Relaxed point defects in Ca3SiO5 (R3m)

Each is one defect in a periodic cell, named by the atoms that it adds and removes. Nearby atoms may have rearranged, and its site needn't be the most stable one. Unless it was free, the lattice is the bulk crystal's, which may come from another functional.

One interstitial O atom (Ca9O16Si3), relaxed in r2SCAN with the lattice free:
28
Lattice="-3.5025 -6.1659 0.0256 -7.1296 0.0717 -0.0551 17.6537 10.2298 -8.5353" pbc="T T T"
Si 6.988 4.206 -8.474
Ca 12.206 7.213 -8.524
O 14.26 7.178 -7.619
O 14.021 8.578 -7.243
O 7.063 4.161 -6.806
O 10.533 4.717 -6.071
O 11.855 7.024 -6.044
Ca 5.109 3.055 -5.793
Ca 6.999 6.326 -5.698
O 5.716 0.856 -5.525
Ca 8.924 3.067 -5.546
Si 10.606 6.201 -5.381
O 3.449 2.182 -4.371
O 0.192 -0.033 -3.767
O 5.871 3.367 -3.626
O 3.707 -0.497 -3.492
Ca -1.859 1.219 -3.066
O 1.334 3.426 -3.034
Si -3.58 -1.904 -2.898
Ca 2.044 1.109 -2.881
Ca 0.19 -2.208 -2.849
O -7.013 -4.011 -1.484
O -3.951 -1.73 -1.337
O -9.363 -5.241 -0.574
Ca -1.823 -2.955 -0.586
O -7.169 -1.414 -0.505
O -4.912 -5.371 -0.396
Ca -7.167 -5.911 -0.053
